Relaxed structures: Cmcm DyCl3(010) on F-43m AlSb(111)B

4 cells of DyCl3(010) on 8 of AlSb(111)B, with [001] along [10-1]; the film is strained by +3.0% and +0.0% in the plane and −0.9% along its normal. The learned potential PET-MAD placed the film on the substrate, for up to three pairs of terminations. DFT then relaxed up to 6 Å on each side of the interface, with the rest of the substrate held and the rest of the film rigid, and the same atoms of each slab alone.

The interface (56 Al, 96 Cl, 32 Dy and 56 Sb atoms), relaxed in r2SCAN+rVV10:
240
Lattice="8.7189 0 0 0 15.1016 0 0 0 64" pbc="T T F"
Sb 2.174 6.286 7.535
Sb 6.533 13.837 7.535
Al 2.187 4.044 9.23
Al 0.24 7.416 9.231
Al 4.117 7.406 9.22
Al 6.546 11.595 9.23
Al 4.6 14.966 9.231
Al 8.476 14.956 9.22
Sb 2.177 1.254 9.755
Sb 6.536 8.804 9.755
Al 6.551 3.777 10.161
Al 2.192 11.328 10.161
Sb 6.549 1.226 10.451
Sb 4.338 5.048 10.453
Sb 0.04 5.053 10.455
Sb 2.189 8.776 10.451
Sb 4.399 12.604 10.455
Sb 8.698 12.599 10.453
Al 2.179 1.258 12.719
Al 6.538 8.809 12.719
Al 6.539 1.267 13.088
Al 4.367 5.029 13.089
Al 8.71 5.029 13.091
Al 2.179 8.818 13.088
Al 0.008 12.58 13.089
Al 4.351 12.579 13.091
Sb 0 2.517 13.87
Sb 4.359 2.517 13.87
Sb 2.18 6.292 13.87
Sb 6.539 6.292 13.87
Sb 0 10.068 13.87
Sb 4.359 10.068 13.87
Sb 2.18 13.843 13.87
Sb 6.539 13.843 13.87
Al 0 2.517 16.539
Al 4.359 2.517 16.539
Al 2.18 6.292 16.539
Al 6.539 6.292 16.539
Al 0 10.068 16.539
Al 4.359 10.068 16.539
Al 2.18 13.843 16.539
Al 6.539 13.843 16.539
Sb 0 0 17.429
Sb 4.359 0 17.429
Sb 2.18 3.775 17.429
Sb 6.539 3.775 17.429
Sb 0 7.551 17.429
Sb 4.359 7.551 17.429
Sb 2.18 11.326 17.429
Sb 6.539 11.326 17.429
Al 0 0 20.099
Al 4.359 0 20.099
Al 2.18 3.775 20.099
Al 6.539 3.775 20.099
Al 0 7.551 20.099
Al 4.359 7.551 20.099
Al 2.18 11.326 20.099
Al 6.539 11.326 20.099
Sb 2.18 1.258 20.989
Sb 6.539 1.258 20.989
Sb 0 5.034 20.989
Sb 4.359 5.034 20.989
Sb 2.18 8.809 20.989
Sb 6.539 8.809 20.989
Sb 0 12.585 20.989
Sb 4.359 12.585 20.989
Al 2.18 1.258 23.658
Al 6.539 1.258 23.658
Al 0 5.034 23.658
Al 4.359 5.034 23.658
Al 2.18 8.809 23.658
Al 6.539 8.809 23.658
Al 0 12.585 23.658
Al 4.359 12.585 23.658
Sb 0 2.517 24.548
Sb 4.359 2.517 24.548
Sb 2.18 6.292 24.548
Sb 6.539 6.292 24.548
Sb 0 10.068 24.548
Sb 4.359 10.068 24.548
Sb 2.18 13.843 24.548
Sb 6.539 13.843 24.548
Al 4.366 2.531 27.213
Al 8.702 2.533 27.213
Al 2.175 6.303 27.245
Al 6.534 6.296 27.213
Al 0.01 10.088 27.217
Al 4.341 10.087 27.218
Al 2.174 13.828 27.212
Al 6.534 13.851 27.242
Sb 6.532 3.793 28.042
Sb 0.031 0.027 28.116
Sb 4.316 0.024 28.117
Sb 2.175 3.748 28.123
Sb 4.385 7.583 28.135
Sb 8.683 7.584 28.131
Sb 2.175 11.332 28.081
Sb 6.535 11.299 28.131
Al 6.528 3.822 30.674
Al 2.175 4.458 30.692
Al 0.564 7.247 30.711
Al 3.78 7.249 30.715
Al 2.174 11.338 30.727
Al 6.535 11.992 30.71
Al 4.924 14.767 30.686
Al 8.134 14.78 30.685
Sb 6.522 1.39 31.825
Sb 4.435 5.013 31.906
Sb 8.632 5.006 31.896
Sb 2.17 8.911 31.947
Sb 4.279 12.549 31.927
Sb 0.071 12.563 31.922
Cl 6.661 3.807 35.076
Cl 6.666 7.62 35.057
Cl 6.662 11.408 35.131
Cl 6.669 0.013 35.16
Cl 0.737 1.934 35.779
Cl 3.879 1.933 35.782
Cl 0.742 5.724 35.756
Cl 3.883 5.727 35.771
Cl 0.731 9.523 35.784
Cl 3.877 9.519 35.781
Cl 0.741 13.274 35.832
Cl 3.878 13.277 35.84
Dy 6.662 5.723 36.906
Dy 6.667 9.495 36.936
Dy 6.666 1.939 36.958
Dy 2.307 3.84 37.035
Dy 2.304 7.614 37.023
Dy 6.665 13.262 37.018
Dy 2.306 0.061 37.087
Dy 2.307 11.388 37.087
Cl 5.075 0.075 38.229
Cl 8.261 0.073 38.226
Cl 5.08 3.844 38.175
Cl 8.254 3.847 38.168
Cl 5.082 7.605 38.167
Cl 8.253 7.599 38.162
Cl 5.075 11.361 38.222
Cl 8.257 11.365 38.222
Cl 2.305 1.975 38.916
Cl 2.307 5.73 38.888
Cl 2.305 9.473 38.912
Cl 2.307 13.274 38.949
Cl 6.668 1.949 40.925
Cl 6.668 5.725 40.925
Cl 6.668 9.5 40.925
Cl 6.668 13.275 40.925
Cl 0.729 0.06 41.636
Cl 3.891 0.064 41.636
Cl 0.729 3.835 41.636
Cl 3.891 3.839 41.636
Cl 0.729 7.611 41.636
Cl 3.891 7.614 41.636
Cl 0.729 11.386 41.636
Cl 3.891 11.39 41.636
Dy 6.669 0.062 42.787
Dy 6.669 3.838 42.787
Dy 6.669 7.613 42.787
Dy 6.669 11.388 42.787
Dy 2.311 1.95 42.878
Dy 2.311 5.725 42.878
Dy 2.311 9.5 42.878
Dy 2.311 13.276 42.878
Cl 5.089 1.948 44.03
Cl 8.251 1.953 44.027
Cl 5.089 5.723 44.03
Cl 8.251 5.728 44.027
Cl 5.089 9.498 44.03
Cl 8.251 9.503 44.027
Cl 5.089 13.274 44.03
Cl 8.251 13.279 44.027
Cl 2.313 0.061 44.739
Cl 2.313 3.837 44.739
Cl 2.313 7.612 44.739
Cl 2.313 11.387 44.739
Cl 6.668 0.062 46.772
Cl 6.668 3.837 46.772
Cl 6.668 7.612 46.772
Cl 6.668 11.388 46.772
Cl 0.729 1.948 47.483
Cl 3.891 1.951 47.483
Cl 0.729 5.723 47.483
Cl 3.891 5.727 47.483
Cl 0.729 9.498 47.483
Cl 3.891 9.502 47.483
Cl 0.729 13.274 47.483
Cl 3.891 13.278 47.483
Dy 6.669 1.95 48.634
Dy 6.669 5.725 48.634
Dy 6.669 9.501 48.634
Dy 6.669 13.276 48.634
Dy 2.311 0.062 48.725
Dy 2.311 3.837 48.725
Dy 2.311 7.613 48.725
Dy 2.311 11.388 48.725
Cl 5.089 0.06 49.877
Cl 8.251 0.065 49.874
Cl 5.089 3.835 49.877
Cl 8.251 3.84 49.874
Cl 5.089 7.611 49.877
Cl 8.251 7.616 49.874
Cl 5.089 11.386 49.877
Cl 8.251 11.391 49.874
Cl 2.313 1.949 50.586
Cl 2.313 5.724 50.586
Cl 2.313 9.5 50.586
Cl 2.313 13.275 50.586
Cl 6.664 1.946 52.606
Cl 6.664 5.721 52.606
Cl 6.664 9.496 52.606
Cl 6.664 13.272 52.606
Cl 0.729 0.066 53.327
Cl 3.893 0.068 53.338
Cl 0.729 3.841 53.327
Cl 3.893 3.843 53.338
Cl 0.729 7.617 53.327
Cl 3.893 7.618 53.338
Cl 0.729 11.392 53.327
Cl 3.893 11.394 53.338
Dy 6.661 0.059 54.459
Dy 6.661 3.835 54.459
Dy 6.661 7.61 54.459
Dy 6.661 11.386 54.459
Dy 2.302 1.954 54.591
Dy 2.302 5.729 54.591
Dy 2.302 9.504 54.591
Dy 2.302 13.28 54.591
Cl 5.109 1.947 55.749
Cl 8.235 1.945 55.737
Cl 5.109 5.722 55.749
Cl 8.235 5.721 55.737
Cl 5.109 9.498 55.749
Cl 8.235 9.496 55.737
Cl 5.109 13.273 55.749
Cl 8.235 13.271 55.737
Cl 2.311 0.067 56.439
Cl 2.311 3.842 56.439
Cl 2.311 7.618 56.439
Cl 2.311 11.393 56.439

The strained slab of Cmcm DyCl3(010) alone (96 Cl and 32 Dy atoms), relaxed in r2SCAN+rVV10:
128
Lattice="8.7189 0 0 0 15.1016 0 0 0 34.56" pbc="T T F"
Cl 6.675 0.08 6.597
Cl 6.675 3.855 6.597
Cl 6.675 7.631 6.597
Cl 6.675 11.406 6.597
Cl 0.751 1.963 7.29
Cl 3.878 1.962 7.293
Cl 0.751 5.738 7.29
Cl 3.878 5.738 7.293
Cl 0.751 9.514 7.29
Cl 3.878 9.513 7.293
Cl 0.751 13.289 7.29
Cl 3.878 13.289 7.293
Dy 6.672 1.968 8.445
Dy 6.672 5.743 8.445
Dy 6.672 9.518 8.445
Dy 6.672 13.294 8.445
Dy 2.312 0.076 8.576
Dy 2.312 3.852 8.576
Dy 2.312 7.627 8.576
Dy 2.312 11.402 8.576
Cl 5.091 0.079 9.704
Cl 8.256 0.08 9.701
Cl 5.091 3.854 9.704
Cl 8.256 3.855 9.701
Cl 5.091 7.63 9.704
Cl 8.256 7.631 9.701
Cl 5.091 11.405 9.704
Cl 8.256 11.406 9.701
Cl 2.314 1.963 10.428
Cl 2.314 5.738 10.428
Cl 2.314 9.513 10.428
Cl 2.314 13.289 10.428
Cl 6.672 1.964 12.449
Cl 6.672 5.739 12.449
Cl 6.672 9.515 12.449
Cl 6.672 13.29 12.449
Cl 0.733 0.075 13.16
Cl 3.894 0.078 13.159
Cl 0.733 3.85 13.16
Cl 3.894 3.854 13.159
Cl 0.733 7.625 13.16
Cl 3.894 7.629 13.159
Cl 0.733 11.401 13.16
Cl 3.894 11.405 13.159
Dy 6.673 0.077 14.311
Dy 6.673 3.852 14.311
Dy 6.673 7.628 14.311
Dy 6.673 11.403 14.311
Dy 2.314 1.964 14.402
Dy 2.314 5.74 14.402
Dy 2.314 9.515 14.402
Dy 2.314 13.29 14.402
Cl 5.093 1.962 15.554
Cl 8.255 1.967 15.551
Cl 5.093 5.737 15.554
Cl 8.255 5.743 15.551
Cl 5.093 9.513 15.554
Cl 8.255 9.518 15.551
Cl 5.093 13.288 15.554
Cl 8.255 13.293 15.551
Cl 2.317 0.076 16.263
Cl 2.317 3.851 16.263
Cl 2.317 7.627 16.263
Cl 2.317 11.402 16.263
Cl 6.672 0.076 18.296
Cl 6.672 3.852 18.296
Cl 6.672 7.627 18.296
Cl 6.672 11.402 18.296
Cl 0.733 1.962 19.007
Cl 3.894 1.966 19.006
Cl 0.733 5.738 19.007
Cl 3.894 5.741 19.006
Cl 0.733 9.513 19.007
Cl 3.894 9.517 19.006
Cl 0.733 13.289 19.007
Cl 3.894 13.292 19.006
Dy 2.314 0.076 20.249
Dy 6.673 1.964 20.158
Dy 2.314 3.852 20.249
Dy 6.673 5.74 20.158
Dy 2.314 7.627 20.249
Dy 6.673 9.515 20.158
Dy 2.314 11.403 20.249
Dy 6.673 13.291 20.158
Cl 5.093 0.074 21.401
Cl 8.255 0.08 21.398
Cl 5.093 3.85 21.401
Cl 8.255 3.855 21.398
Cl 5.093 7.625 21.401
Cl 8.255 7.63 21.398
Cl 5.093 11.401 21.401
Cl 8.255 11.406 21.398
Cl 2.317 1.964 22.11
Cl 2.317 5.739 22.11
Cl 2.317 9.514 22.11
Cl 2.317 13.29 22.11
Cl 6.668 1.96 24.13
Cl 6.668 5.736 24.13
Cl 6.668 9.511 24.13
Cl 6.668 13.287 24.13
Cl 0.733 0.081 24.85
Cl 3.897 0.082 24.862
Cl 0.733 3.856 24.85
Cl 3.897 3.858 24.862
Cl 0.733 7.631 24.85
Cl 3.897 7.633 24.862
Cl 0.733 11.407 24.85
Cl 3.897 11.408 24.862
Dy 6.664 0.074 25.983
Dy 6.664 3.849 25.983
Dy 6.664 7.625 25.983
Dy 6.664 11.4 25.983
Dy 2.305 1.968 26.115
Dy 2.305 5.744 26.115
Dy 2.305 9.519 26.115
Dy 2.305 13.294 26.115
Cl 5.112 1.961 27.273
Cl 8.238 1.96 27.261
Cl 5.112 5.737 27.273
Cl 8.238 5.735 27.261
Cl 5.112 9.512 27.273
Cl 8.238 9.511 27.261
Cl 5.112 13.287 27.273
Cl 8.238 13.286 27.261
Cl 2.314 0.082 27.963
Cl 2.314 3.857 27.963
Cl 2.314 7.632 27.963
Cl 2.314 11.408 27.963
